Relaxed structures from a DFT study of AlMe2(OiPr) adsorbed on bare W(110)

They can include metastable forms and reference structures, such as a clean host or a free molecule. Learned potentials proposed many of the starting structures, and made any amorphous part.

A slab (AlC5H13OW64), relaxed in r2SCAN+rVV10 with the first 32 atoms held:
84
Lattice="10.9511 0 0 -3.6504 10.3248 0 0 0 31" pbc="T T F"
W 0.913 1.291 5
W 3.65 1.291 5
W 6.388 1.291 5
W 9.126 1.291 5
W 0 3.872 5
W 2.738 3.872 5
W 5.476 3.872 5
W 8.213 3.872 5
W -0.913 6.453 5
W 1.825 6.453 5
W 4.563 6.453 5
W 7.301 6.453 5
W -1.825 9.034 5
W 0.913 9.034 5
W 3.65 9.034 5
W 6.388 9.034 5
W 0 0 7.235
W 2.738 0 7.235
W 5.476 0 7.235
W 8.213 0 7.235
W -0.913 2.581 7.235
W 1.825 2.581 7.235
W 4.563 2.581 7.235
W 7.301 2.581 7.235
W -1.825 5.162 7.235
W 0.913 5.162 7.235
W 3.65 5.162 7.235
W 6.388 5.162 7.235
W -2.738 7.744 7.235
W 0 7.744 7.235
W 2.738 7.744 7.235
W 5.476 7.744 7.235
W 0.909 1.286 9.471
W 3.634 1.295 9.473
W 6.386 1.292 9.471
W 9.121 1.292 9.477
W 0.015 3.863 9.488
W 2.744 3.868 9.489
W 5.469 3.885 9.478
W 8.213 3.872 9.471
W 1.837 6.445 9.488
W -0.91 6.451 9.469
W 4.567 6.455 9.474
W 7.307 6.453 9.474
W -1.825 9.03 9.474
W 0.912 9.035 9.469
W 3.647 9.039 9.477
W 6.387 9.033 9.479
W 5.466 0.016 11.64
W 8.208 0.003 11.645
W 4.566 2.594 11.627
W 7.291 2.583 11.641
W 10.01 2.565 11.626
W 0.882 5.185 11.613
W 6.399 5.164 11.637
W 9.119 5.156 11.643
W -2.731 7.735 11.638
W -0.002 7.743 11.638
W 2.732 7.779 11.619
W 5.481 7.753 11.623
W -0.914 10.32 11.619
W 7.291 10.312 11.626
W 1.806 2.559 11.774
W 3.675 5.178 11.777
H 3.511 6.456 13.672
O 1.678 2.916 13.822
Al 3.421 3.485 13.986
H -0.286 2.436 14.121
C 3.378 5.513 14.24
H 1.125 0.47 14.657
C 0.621 2.559 14.745
H 2.42 5.633 14.754
H 4.199 5.564 14.964
H 0.152 4.619 15.16
C 0.942 1.242 15.411
H 4.329 1.565 15.441
C 4.335 2.655 15.51
H 5.38 2.974 15.543
C 0.397 3.704 15.705
H 0.102 0.923 16.031
H 1.829 1.333 16.04
H 1.288 3.877 16.315
H -0.432 3.471 16.374
H 3.871 2.939 16.461

A slab (AlC5H13OW64), relaxed in r2SCAN+rVV10 with the first 32 atoms held:
84
Lattice="10.9511 0 0 -3.6504 10.3248 0 0 0 31" pbc="T T F"
W 0.913 1.291 5
W 3.65 1.291 5
W 6.388 1.291 5
W 9.126 1.291 5
W 0 3.872 5
W 2.738 3.872 5
W 5.476 3.872 5
W 8.213 3.872 5
W -0.913 6.453 5
W 1.825 6.453 5
W 4.563 6.453 5
W 7.301 6.453 5
W -1.825 9.034 5
W 0.913 9.034 5
W 3.65 9.034 5
W 6.388 9.034 5
W 0 0 7.235
W 2.738 0 7.235
W 5.476 0 7.235
W 8.213 0 7.235
W -0.913 2.581 7.235
W 1.825 2.581 7.235
W 4.563 2.581 7.235
W 7.301 2.581 7.235
W -1.825 5.162 7.235
W 0.913 5.162 7.235
W 3.65 5.162 7.235
W 6.388 5.162 7.235
W -2.738 7.744 7.235
W 0 7.744 7.235
W 2.738 7.744 7.235
W 5.476 7.744 7.235
W 0.912 1.286 9.476
W 3.634 1.292 9.475
W 6.387 1.292 9.468
W 9.12 1.291 9.478
W 0.013 3.865 9.489
W 2.744 3.868 9.492
W 5.465 3.889 9.473
W 8.213 3.872 9.469
W 1.841 6.442 9.492
W -0.911 6.452 9.467
W 4.563 6.456 9.476
W 7.305 6.454 9.472
W -1.824 9.029 9.473
W 0.913 9.034 9.47
W 3.647 9.037 9.478
W 6.39 9.036 9.478
W 5.471 0.011 11.632
W 8.208 0.008 11.64
W 4.555 2.567 11.615
W 7.283 2.583 11.64
W 10.004 2.576 11.62
W -1.826 5.163 11.637
W 0.884 5.18 11.61
W 6.396 5.164 11.617
W -2.729 7.741 11.637
W -0.006 7.75 11.632
W 2.74 7.769 11.639
W 5.487 7.756 11.623
W -0.912 10.315 11.637
W 7.295 10.319 11.625
W 1.819 2.557 11.782
W 3.67 5.192 11.801
H 0.519 2.382 13.709
O 3.377 5.124 13.881
Al 3.364 3.285 13.971
H 3.098 7.871 14.014
C 1.414 2.738 14.251
H 5.412 6.947 14.368
H 1.67 6.992 14.658
H 1.071 3.632 14.786
C 2.713 7.246 14.844
H 1.603 1.929 14.964
C 3.573 6.016 15.011
C 5.038 6.34 15.199
H 5.639 5.431 15.253
H 5.473 2.929 15.416
C 4.416 2.671 15.51
H 4.356 1.581 15.585
H 2.773 7.881 15.731
H 3.217 5.449 15.88
H 5.178 6.908 16.121
H 4.047 3.087 16.454

A slab (AlC5H13OW64), relaxed in r2SCAN+rVV10 with the first 32 atoms held:
84
Lattice="10.9511 0 0 -3.6504 10.3248 0 0 0 31" pbc="T T F"
W 0.913 1.291 5
W 3.65 1.291 5
W 6.388 1.291 5
W 9.126 1.291 5
W 0 3.872 5
W 2.738 3.872 5
W 5.476 3.872 5
W 8.213 3.872 5
W -0.913 6.453 5
W 1.825 6.453 5
W 4.563 6.453 5
W 7.301 6.453 5
W -1.825 9.034 5
W 0.913 9.034 5
W 3.65 9.034 5
W 6.388 9.034 5
W 0 0 7.235
W 2.738 0 7.235
W 5.476 0 7.235
W 8.213 0 7.235
W -0.913 2.581 7.235
W 1.825 2.581 7.235
W 4.563 2.581 7.235
W 7.301 2.581 7.235
W -1.825 5.162 7.235
W 0.913 5.162 7.235
W 3.65 5.162 7.235
W 6.388 5.162 7.235
W -2.738 7.744 7.235
W 0 7.744 7.235
W 2.738 7.744 7.235
W 5.476 7.744 7.235
W 0.913 1.293 9.478
W 3.65 1.288 9.467
W 6.389 1.291 9.469
W 9.125 1.293 9.479
W -0.004 3.873 9.475
W 2.738 3.869 9.471
W 5.459 3.885 9.486
W 8.209 3.872 9.475
W 1.846 6.443 9.496
W -0.915 6.455 9.474
W 4.544 6.46 9.493
W 7.299 6.452 9.477
W -1.822 9.035 9.473
W 0.926 9.023 9.479
W 3.658 9.034 9.476
W 6.402 9.044 9.459
W 5.476 0.017 11.61
W 8.214 0.016 11.64
W 1.813 2.563 11.62
W 4.561 2.559 11.623
W 7.304 2.587 11.637
W 10.029 2.577 11.644
W 0.887 5.145 11.606
W 6.41 5.176 11.629
W 9.118 5.157 11.642
W -2.738 7.742 11.649
W -0.025 7.734 11.619
W 5.506 7.776 11.621
W -0.911 10.31 11.635
W 7.295 10.309 11.634
W 3.621 5.105 11.794
W 2.749 7.773 11.783
H 1.635 8.356 13.646
O 3.768 5.161 13.863
Al 4.268 6.934 13.94
H 4.471 2.513 14.18
H 2.018 2.973 14.225
C 2.457 7.862 14.215
H 1.945 7.096 14.806
H 1.4 4.511 14.861
H 2.818 8.665 14.866
C 4.611 3.208 15.024
H 5.615 3.629 14.966
C 2.148 3.729 15.011
C 3.553 4.287 15.003
H 6.256 6.553 15.517
C 5.41 7.246 15.503
H 5.822 8.257 15.482
H 4.525 2.61 15.934
H 3.685 4.934 15.878
H 1.952 3.235 15.965
H 4.856 7.13 16.441

A slab (AlC5H13OW64), relaxed in r2SCAN+rVV10 with the first 32 atoms held:
84
Lattice="10.9511 0 0 -3.6504 10.3248 0 0 0 31" pbc="T T F"
W 0.913 1.291 5
W 3.65 1.291 5
W 6.388 1.291 5
W 9.126 1.291 5
W 0 3.872 5
W 2.738 3.872 5
W 5.476 3.872 5
W 8.213 3.872 5
W -0.913 6.453 5
W 1.825 6.453 5
W 4.563 6.453 5
W 7.301 6.453 5
W -1.825 9.034 5
W 0.913 9.034 5
W 3.65 9.034 5
W 6.388 9.034 5
W 0 0 7.235
W 2.738 0 7.235
W 5.476 0 7.235
W 8.213 0 7.235
W -0.913 2.581 7.235
W 1.825 2.581 7.235
W 4.563 2.581 7.235
W 7.301 2.581 7.235
W -1.825 5.162 7.235
W 0.913 5.162 7.235
W 3.65 5.162 7.235
W 6.388 5.162 7.235
W -2.738 7.744 7.235
W 0 7.744 7.235
W 2.738 7.744 7.235
W 5.476 7.744 7.235
W 0.905 1.301 9.473
W 3.645 1.293 9.476
W 6.38 1.286 9.473
W 9.124 1.296 9.488
W -0.009 3.875 9.493
W 2.728 3.88 9.486
W 5.477 3.863 9.48
W 8.204 3.865 9.491
W 4.571 6.444 9.481
W -0.895 6.459 9.464
W 1.84 6.451 9.478
W 7.308 6.453 9.469
W -1.826 9.041 9.463
W 0.913 9.04 9.479
W 3.653 9.026 9.476
W 6.39 9.031 9.463
W 2.728 0.015 11.638
W 5.478 0.001 11.635
W 1.799 2.572 11.642
W 4.574 2.587 11.642
W 3.652 5.156 11.648
W 2.736 7.733 11.645
W 5.489 7.72 11.64
W -2.742 7.766 11.625
W 0.012 7.787 11.6
W 4.554 10.272 11.609
W 7.294 10.31 11.629
W 10.027 2.513 11.686
W 7.28 2.575 11.692
W 0.912 5.144 11.71
W -1.762 5.248 11.678
W 6.418 5.16 11.689
O 8.542 2.558 13.567
C -0.572 5.141 13.663
H 0.574 5.304 13.681
Al 7.912 4.309 13.842
H 8.583 0.53 13.912
H -0.616 4.241 14.292
H -0.859 6.004 14.273
C 8.532 1.446 14.536
H -0.277 1.52 14.726
H 6.384 1.475 14.67
C 7.252 1.433 15.334
C 9.789 1.518 15.367
C 7.685 4.857 15.703
H 7.803 5.944 15.758
H 7.196 0.5 15.898
H 9.843 0.649 16.026
H 7.209 2.263 16.04
H 9.793 2.418 15.986
H 6.68 4.628 16.065
H 8.404 4.41 16.394

A slab (AlC5H13OW64), relaxed in r2SCAN+rVV10 with the first 32 atoms held:
84
Lattice="10.9511 0 0 -3.6504 10.3248 0 0 0 31" pbc="T T F"
W 0.913 1.291 5
W 3.65 1.291 5
W 6.388 1.291 5
W 9.126 1.291 5
W 0 3.872 5
W 2.738 3.872 5
W 5.476 3.872 5
W 8.213 3.872 5
W -0.913 6.453 5
W 1.825 6.453 5
W 4.563 6.453 5
W 7.301 6.453 5
W -1.825 9.034 5
W 0.913 9.034 5
W 3.65 9.034 5
W 6.388 9.034 5
W 0 0 7.235
W 2.738 0 7.235
W 5.476 0 7.235
W 8.213 0 7.235
W -0.913 2.581 7.235
W 1.825 2.581 7.235
W 4.563 2.581 7.235
W 7.301 2.581 7.235
W -1.825 5.162 7.235
W 0.913 5.162 7.235
W 3.65 5.162 7.235
W 6.388 5.162 7.235
W -2.738 7.744 7.235
W 0 7.744 7.235
W 2.738 7.744 7.235
W 5.476 7.744 7.235
W 0.909 1.286 9.476
W 3.643 1.295 9.48
W 6.389 1.296 9.466
W 9.124 1.287 9.476
W -0.007 3.853 9.464
W 2.736 3.874 9.496
W 5.468 3.88 9.478
W 8.209 3.868 9.472
W -0.923 6.449 9.466
W 1.83 6.462 9.481
W 4.546 6.47 9.489
W 7.296 6.453 9.475
W -1.82 9.034 9.476
W 0.931 9.028 9.476
W 3.653 9.034 9.477
W 6.393 9.033 9.479
W 0.018 0.023 11.638
W 5.471 0.011 11.611
W 8.227 0.023 11.611
W -0.888 2.61 11.638
W 7.296 2.599 11.631
W 0.863 5.149 11.642
W 6.39 5.16 11.627
W 9.113 5.18 11.644
W -0.018 7.724 11.648
W 5.495 7.747 11.64
W -2.735 7.754 11.639
W -0.901 10.303 11.639
W 1.825 2.591 11.7
W 4.586 2.559 11.657
W 3.609 5.128 11.682
W 2.756 7.769 11.786
C 3.413 3.375 13.397
H 2.446 3.004 13.818
H 3.501 4.419 13.798
H 4.208 2.795 13.917
Al 1.253 6.565 13.879
O 2.8 7.523 13.897
H 5.397 8.38 13.995
H 3.565 10.123 14.37
H 5.215 6.741 14.704
C 5.006 7.8 14.854
C 3.528 8.064 15.027
C 3.199 9.528 15.215
H 2.119 9.679 15.286
H -0.213 5.63 15.742
C 0.729 6.181 15.724
H 5.567 8.152 15.723
H 3.164 7.5 15.894
H 3.669 9.906 16.125
H 1.478 5.577 16.245
H 0.591 7.102 16.3

A slab (AlC5H13OW64), relaxed in r2SCAN+rVV10 with the first 32 atoms held:
84
Lattice="10.9511 0 0 -3.6504 10.3248 0 0 0 31" pbc="T T F"
W 0.913 1.291 5
W 3.65 1.291 5
W 6.388 1.291 5
W 9.126 1.291 5
W 0 3.872 5
W 2.738 3.872 5
W 5.476 3.872 5
W 8.213 3.872 5
W -0.913 6.453 5
W 1.825 6.453 5
W 4.563 6.453 5
W 7.301 6.453 5
W -1.825 9.034 5
W 0.913 9.034 5
W 3.65 9.034 5
W 6.388 9.034 5
W 0 0 7.235
W 2.738 0 7.235
W 5.476 0 7.235
W 8.213 0 7.235
W -0.913 2.581 7.235
W 1.825 2.581 7.235
W 4.563 2.581 7.235
W 7.301 2.581 7.235
W -1.825 5.162 7.235
W 0.913 5.162 7.235
W 3.65 5.162 7.235
W 6.388 5.162 7.235
W -2.738 7.744 7.235
W 0 7.744 7.235
W 2.738 7.744 7.235
W 5.476 7.744 7.235
W -0.013 3.857 9.442
W 0.919 1.281 9.485
W 3.65 1.292 9.488
W 6.385 1.299 9.474
W 9.123 1.288 9.472
W 2.742 3.867 9.488
W 5.465 3.885 9.484
W 8.209 3.874 9.469
W 1.843 6.445 9.476
W -0.914 6.453 9.475
W 4.568 6.452 9.482
W 7.305 6.453 9.481
W -1.817 9.022 9.481
W 0.907 9.033 9.481
W 3.656 9.039 9.463
W 6.393 9.035 9.482
W 10.944 0.011 11.641
W -0.908 2.587 11.616
W 7.286 2.564 11.634
W 0.88 5.115 11.6
W -1.822 5.169 11.637
W 6.403 5.155 11.631
W 5.495 7.745 11.637
W -2.705 7.763 11.64
W 2.75 7.786 11.612
W 1.866 10.3 11.643
W 4.563 10.322 11.631
W 4.564 2.55 11.662
W 1.798 2.591 11.667
W 0.027 7.759 11.685
W -0.888 10.323 11.688
W 3.685 5.193 11.804
C 3.045 1.749 13.365
H 4.029 2.154 13.737
H 3.004 0.717 13.798
Al 1.821 6.042 13.844
H 2.271 2.324 13.922
O 3.543 5.381 13.946
H 5.573 7.381 14.086
H 6.316 5.018 14.162
H 4.016 7.885 14.797
C 4.87 7.217 14.921
H 5.365 3.79 15.016
C 5.658 4.84 15.027
C 4.462 5.76 15.005
C 1.224 6.514 15.647
H 0.197 6.885 15.613
H 5.407 7.505 15.828
H 6.259 5.033 15.919
H 3.885 5.615 15.927
H 1.843 7.293 16.102
H 1.24 5.645 16.313

The free adsorbate (AlC5H13O), relaxed in r2SCAN+rVV10:
20
AlC5H13O
Al 1.057 0.725 -0.449
C 2.169 -0.492 0.595
H 2.236 -1.474 0.116
H 1.761 -0.668 1.595
H 3.189 -0.122 0.717
C 1.762 2.289 -1.359
H 2.589 2.028 -2.026
H 2.169 3.011 -0.644
H 1.004 2.803 -1.951
C -2.175 0.068 1.146
C -1.624 -0.402 -0.191
C -1.136 -1.841 -0.123
O -0.607 0.474 -0.622
H -3.021 -0.547 1.46
H -2.506 1.104 1.076
H -1.4 0.002 1.914
H -2.429 -0.344 -0.937
H -0.716 -2.149 -1.083
H -0.365 -1.949 0.643
H -1.956 -2.519 0.122

A slab (AlC5H13OW64), relaxed in rev-vdW-DF2 with the first 32 atoms held:
84
Lattice="10.9873 0 0 -3.6624 10.3589 0 0 0 31.1023" pbc="T T F"
W 0.916 1.295 5.016
W 3.662 1.295 5.016
W 6.409 1.295 5.016
W 9.156 1.295 5.016
W 0 3.885 5.016
W 2.747 3.885 5.016
W 5.494 3.885 5.016
W 8.24 3.885 5.016
W -0.916 6.474 5.016
W 1.831 6.474 5.016
W 4.578 6.474 5.016
W 7.325 6.474 5.016
W -1.831 9.064 5.016
W 0.916 9.064 5.016
W 3.662 9.064 5.016
W 6.409 9.064 5.016
W 0 0 7.259
W 2.747 0 7.259
W 5.494 0 7.259
W 8.24 0 7.259
W -0.916 2.59 7.259
W 1.831 2.59 7.259
W 4.578 2.59 7.259
W 7.325 2.59 7.259
W -1.831 5.179 7.259
W 0.916 5.179 7.259
W 3.662 5.179 7.259
W 6.409 5.179 7.259
W -2.747 7.77 7.259
W 0 7.77 7.259
W 2.747 7.77 7.259
W 5.494 7.77 7.259
W 0.912 1.292 9.499
W 3.645 1.298 9.5
W 6.407 1.296 9.498
W 9.15 1.296 9.504
W 0.015 3.874 9.514
W 2.754 3.881 9.516
W 5.488 3.899 9.504
W 8.24 3.885 9.498
W -0.913 6.472 9.497
W 1.844 6.466 9.515
W 4.58 6.475 9.502
W 7.331 6.474 9.502
W -1.832 9.06 9.502
W 0.915 9.065 9.496
W 3.66 9.07 9.504
W 6.407 9.063 9.507
W 0.889 5.203 11.642
W 2.743 7.806 11.649
W 5.484 0.018 11.671
W 8.234 0.003 11.678
W 4.582 2.6 11.657
W 7.313 2.592 11.672
W 10.042 2.572 11.658
W 6.42 5.183 11.669
W 9.15 5.173 11.674
W -2.74 7.761 11.672
W -0.002 7.77 11.67
W 5.499 7.781 11.659
W 7.313 10.344 11.661
W -0.919 10.353 11.653
W 1.812 2.569 11.804
W 3.686 5.191 11.811
H 3.523 6.474 13.721
O 1.699 2.908 13.868
Al 3.459 3.48 14.027
H -0.28 2.444 14.148
C 3.432 5.519 14.29
H 1.108 0.46 14.715
C 0.626 2.566 14.788
H 2.481 5.621 14.84
H 4.282 5.574 14.992
H 0.166 4.645 15.18
C 0.924 1.244 15.468
H 4.338 1.545 15.496
C 4.368 2.643 15.562
H 5.426 2.945 15.591
C 0.393 3.724 15.739
H 0.064 0.936 16.081
H 1.809 1.324 16.115
H -0.463 3.502 16.394
H 1.275 3.896 16.377
H 3.904 2.946 16.516

A slab (AlC5H13OW64), relaxed in vdW-DF2 with the first 32 atoms held:
84
Lattice="11.2424 0 0 -3.7475 10.5994 0 0 0 31.8246" pbc="T T F"
W 0.937 1.325 5.133
W 3.747 1.325 5.133
W 6.558 1.325 5.133
W 9.369 1.325 5.133
W 0 3.975 5.133
W 2.811 3.975 5.133
W 5.622 3.975 5.133
W 8.431 3.975 5.133
W -0.937 6.625 5.133
W 1.873 6.625 5.133
W 4.684 6.625 5.133
W 7.495 6.625 5.133
W -1.874 9.274 5.133
W 0.937 9.274 5.133
W 3.747 9.274 5.133
W 6.558 9.274 5.133
W 0 0 7.427
W 2.811 0 7.427
W 5.622 0 7.427
W 8.431 0 7.427
W -0.937 2.65 7.427
W 1.873 2.65 7.427
W 4.684 2.65 7.427
W 7.495 2.65 7.427
W -1.874 5.299 7.427
W 0.937 5.299 7.427
W 3.747 5.299 7.427
W 6.558 5.299 7.427
W -2.811 7.95 7.427
W 0 7.95 7.427
W 2.811 7.95 7.427
W 5.622 7.95 7.427
W 0.935 1.324 9.725
W 3.726 1.333 9.73
W 6.556 1.325 9.72
W 9.365 1.325 9.727
W 0.02 3.962 9.741
W 2.817 3.972 9.748
W 5.617 3.985 9.729
W 8.432 3.975 9.722
W -0.936 6.623 9.721
W 1.884 6.619 9.735
W 4.684 6.624 9.73
W 7.5 6.625 9.728
W -1.874 9.272 9.727
W 0.935 9.276 9.72
W 3.745 9.278 9.729
W 6.556 9.272 9.731
W 5.611 0.02 11.942
W 10.284 2.629 11.928
W 4.7 2.667 11.934
W 7.488 2.654 11.943
W 0.909 5.326 11.913
W 6.576 5.304 11.943
W 9.364 5.292 11.95
W -2.806 7.943 11.948
W -0.001 7.951 11.944
W 2.811 7.98 11.924
W 5.624 7.959 11.939
W -0.941 10.589 11.925
W 7.482 10.584 11.936
W 8.426 0.005 11.951
W 1.853 2.63 12.122
W 3.766 5.31 12.056
H 3.549 6.481 14.242
O 1.862 2.888 14.252
Al 3.591 3.597 14.409
H -0.059 2.272 14.683
C 3.515 5.584 14.873
H 1.499 0.381 15.165
C 0.856 2.453 15.26
H 2.586 5.682 15.445
H 4.375 5.686 15.545
H 4.651 1.527 15.614
H 0.296 4.5 15.724
C 4.655 2.608 15.769
H 5.697 2.942 15.758
C 1.302 1.147 15.919
C 0.605 3.593 16.249
H 2.205 1.291 16.515
H 0.508 0.781 16.576
H 4.256 2.808 16.772
H 1.498 3.81 16.841
H -0.195 3.307 16.937

A slab (W64), relaxed in rev-vdW-DF2 with the first 32 atoms held:
64
Lattice="10.9873 0 0 -3.6624 10.3589 0 0 0 31.1023" pbc="T T F"
W 0.916 1.295 5.016
W 3.662 1.295 5.016
W 6.409 1.295 5.016
W 9.156 1.295 5.016
W 0 3.885 5.016
W 2.747 3.885 5.016
W 5.494 3.885 5.016
W 8.24 3.885 5.016
W -0.916 6.474 5.016
W 1.831 6.474 5.016
W 4.578 6.474 5.016
W 7.325 6.474 5.016
W -1.831 9.064 5.016
W 0.916 9.064 5.016
W 3.662 9.064 5.016
W 6.409 9.064 5.016
W 0 0 7.259
W 2.747 0 7.259
W 5.494 0 7.259
W 8.24 0 7.259
W -0.916 2.59 7.259
W 1.831 2.59 7.259
W 4.578 2.59 7.259
W 7.325 2.59 7.259
W -1.831 5.179 7.259
W 0.916 5.179 7.259
W 3.662 5.179 7.259
W 6.409 5.179 7.259
W -2.747 7.77 7.259
W 0 7.77 7.259
W 2.747 7.77 7.259
W 5.494 7.77 7.259
W 0.916 1.295 9.505
W 3.663 1.295 9.505
W 6.409 1.295 9.505
W 9.156 1.295 9.505
W 0 3.885 9.505
W 2.747 3.884 9.505
W 5.494 3.884 9.505
W 8.241 3.885 9.505
W -0.915 6.474 9.504
W 1.831 6.474 9.504
W 4.578 6.474 9.504
W 7.325 6.474 9.504
W -1.831 9.064 9.505
W 0.916 9.064 9.505
W 3.663 9.064 9.505
W 6.409 9.064 9.505
W 0 0 11.672
W 2.747 0 11.672
W 5.494 0 11.673
W 8.241 0 11.673
W -0.915 2.59 11.672
W 1.831 2.59 11.672
W 4.578 2.59 11.673
W 7.325 2.59 11.672
W -1.831 5.179 11.672
W 0.916 5.18 11.672
W 3.663 5.179 11.672
W 6.409 5.179 11.672
W -2.747 7.769 11.672
W 0 7.769 11.672
W 2.747 7.769 11.672
W 5.494 7.769 11.672

A slab (W64), relaxed in vdW-DF2 with the first 32 atoms held:
64
Lattice="11.2424 0 0 -3.7475 10.5994 0 0 0 31.8246" pbc="T T F"
W 0.937 1.325 5.133
W 3.747 1.325 5.133
W 6.558 1.325 5.133
W 9.369 1.325 5.133
W 0 3.975 5.133
W 2.811 3.975 5.133
W 5.622 3.975 5.133
W 8.431 3.975 5.133
W -0.937 6.625 5.133
W 1.873 6.625 5.133
W 4.684 6.625 5.133
W 7.495 6.625 5.133
W -1.874 9.274 5.133
W 0.937 9.274 5.133
W 3.747 9.274 5.133
W 6.558 9.274 5.133
W 0 0 7.427
W 2.811 0 7.427
W 5.622 0 7.427
W 8.431 0 7.427
W -0.937 2.65 7.427
W 1.873 2.65 7.427
W 4.684 2.65 7.427
W 7.495 2.65 7.427
W -1.874 5.299 7.427
W 0.937 5.299 7.427
W 3.747 5.299 7.427
W 6.558 5.299 7.427
W -2.811 7.95 7.427
W 0 7.95 7.427
W 2.811 7.95 7.427
W 5.622 7.95 7.427
W 0.937 1.325 9.73
W 3.748 1.325 9.73
W 6.558 1.325 9.731
W 9.369 1.325 9.73
W 0 3.975 9.73
W 2.811 3.975 9.73
W 5.621 3.975 9.73
W 8.432 3.975 9.73
W -0.937 6.625 9.73
W 1.874 6.625 9.73
W 4.684 6.625 9.73
W 7.495 6.625 9.73
W -1.874 9.274 9.73
W 0.937 9.274 9.73
W 3.748 9.274 9.73
W 6.558 9.274 9.73
W 0 0 11.951
W 2.811 0 11.951
W 5.622 0 11.951
W 8.432 0 11.951
W -0.937 2.65 11.95
W 1.874 2.65 11.951
W 4.685 2.65 11.951
W 7.495 2.65 11.951
W -1.873 5.3 11.951
W 0.937 5.3 11.951
W 3.748 5.3 11.951
W 6.558 5.3 11.95
W -2.81 7.949 11.95
W 0 7.95 11.95
W 2.811 7.949 11.951
W 5.621 7.949 11.951

A slab (AlC5H13OW64), relaxed in rev-vdW-DF2 with the first 32 atoms held:
84
Lattice="10.9873 0 0 -3.6624 10.3589 0 0 0 31.1023" pbc="T T F"
W 0.916 1.295 5.016
W 3.662 1.295 5.016
W 6.409 1.295 5.016
W 9.156 1.295 5.016
W 0 3.885 5.016
W 2.747 3.885 5.016
W 5.494 3.885 5.016
W 8.24 3.885 5.016
W -0.916 6.474 5.016
W 1.831 6.474 5.016
W 4.578 6.474 5.016
W 7.325 6.474 5.016
W -1.831 9.064 5.016
W 0.916 9.064 5.016
W 3.662 9.064 5.016
W 6.409 9.064 5.016
W 0 0 7.259
W 2.747 0 7.259
W 5.494 0 7.259
W 8.24 0 7.259
W -0.916 2.59 7.259
W 1.831 2.59 7.259
W 4.578 2.59 7.259
W 7.325 2.59 7.259
W -1.831 5.179 7.259
W 0.916 5.179 7.259
W 3.662 5.179 7.259
W 6.409 5.179 7.259
W -2.747 7.77 7.259
W 0 7.77 7.259
W 2.747 7.77 7.259
W 5.494 7.77 7.259
W 0.911 1.29 9.503
W 3.655 1.3 9.507
W 6.41 1.301 9.496
W 9.153 1.292 9.505
W -0.005 3.865 9.488
W 2.744 3.886 9.521
W 5.485 3.892 9.506
W 8.237 3.882 9.5
W -0.928 6.47 9.492
W 1.838 6.483 9.509
W 4.561 6.493 9.515
W 7.32 6.474 9.501
W -1.826 9.064 9.503
W 0.935 9.057 9.503
W 3.664 9.064 9.505
W 6.414 9.063 9.508
W 5.49 0.011 11.644
W 8.255 0.023 11.649
W 0.017 0.021 11.673
W -0.892 2.616 11.671
W 1.831 2.604 11.727
W 4.606 2.565 11.688
W 7.319 2.607 11.667
W 3.619 5.147 11.709
W 0.865 5.169 11.677
W 6.412 5.18 11.66
W 9.142 5.194 11.674
W -2.745 7.778 11.673
W -0.02 7.752 11.677
W 5.511 7.775 11.666
W -0.907 10.336 11.671
W 2.769 7.791 11.821
C 3.422 3.388 13.429
H 3.504 4.444 13.827
H 2.447 3.012 13.851
Al 1.198 6.609 13.928
O 2.772 7.556 13.949
H 4.222 2.811 13.963
H 5.41 8.342 14.1
H 3.594 10.151 14.411
H 5.159 6.71 14.823
C 4.976 7.785 14.962
C 3.497 8.092 15.095
C 3.202 9.571 15.265
H 2.118 9.754 15.329
H -0.317 5.688 15.771
C 0.628 6.251 15.777
H 5.525 8.128 15.852
H 3.095 7.542 15.965
H 3.678 9.948 16.183
H 1.372 5.657 16.334
H 0.462 7.189 16.332

A slab (AlC5H13OW64), relaxed in vdW-DF2 with the first 32 atoms held:
84
Lattice="11.2424 0 0 -3.7475 10.5994 0 0 0 31.8246" pbc="T T F"
W 0.937 1.325 5.133
W 3.747 1.325 5.133
W 6.558 1.325 5.133
W 9.369 1.325 5.133
W 0 3.975 5.133
W 2.811 3.975 5.133
W 5.622 3.975 5.133
W 8.431 3.975 5.133
W -0.937 6.625 5.133
W 1.873 6.625 5.133
W 4.684 6.625 5.133
W 7.495 6.625 5.133
W -1.874 9.274 5.133
W 0.937 9.274 5.133
W 3.747 9.274 5.133
W 6.558 9.274 5.133
W 0 0 7.427
W 2.811 0 7.427
W 5.622 0 7.427
W 8.431 0 7.427
W -0.937 2.65 7.427
W 1.873 2.65 7.427
W 4.684 2.65 7.427
W 7.495 2.65 7.427
W -1.874 5.299 7.427
W 0.937 5.299 7.427
W 3.747 5.299 7.427
W 6.558 5.299 7.427
W -2.811 7.95 7.427
W 0 7.95 7.427
W 2.811 7.95 7.427
W 5.622 7.95 7.427
W 0.934 1.321 9.73
W 3.743 1.33 9.731
W 6.555 1.333 9.721
W 9.366 1.321 9.728
W -0.005 3.954 9.709
W 5.613 3.98 9.73
W 8.427 3.971 9.723
W -0.946 6.62 9.719
W 1.881 6.636 9.738
W 4.663 6.642 9.742
W 7.492 6.625 9.722
W -1.867 9.273 9.726
W 0.958 9.265 9.731
W 3.749 9.276 9.729
W 6.563 9.274 9.729
W 2.808 3.975 9.75
W 0.012 0.012 11.948
W 5.612 0.017 11.913
W 8.444 0.027 11.925
W -0.909 2.675 11.942
W 7.485 2.672 11.939
W 6.564 5.311 11.932
W 9.353 5.309 11.944
W 5.639 7.963 11.93
W -0.931 10.566 11.939
W 4.702 2.631 11.979
W 1.863 2.664 11.995
W 0.893 5.29 11.966
W 3.713 5.281 11.974
W -0.03 7.922 11.957
W -2.812 7.954 11.95
W 2.842 7.973 12.111
C 3.575 3.397 13.873
H 2.594 3.03 14.236
H 3.642 4.442 14.235
Al 1.206 6.709 14.269
O 2.733 7.732 14.326
H 4.338 2.832 14.435
H 5.39 8.501 14.749
H 3.526 10.358 14.893
H 5.051 6.901 15.442
C 4.872 7.972 15.556
C 3.376 8.286 15.552
C 3.061 9.777 15.693
H 1.983 9.953 15.663
H -0.347 5.702 16.05
C 0.566 6.299 16.1
H 2.902 7.745 16.376
H 5.313 8.299 16.501
H 3.445 10.143 16.649
H 1.307 5.733 16.675
H 0.34 7.214 16.66
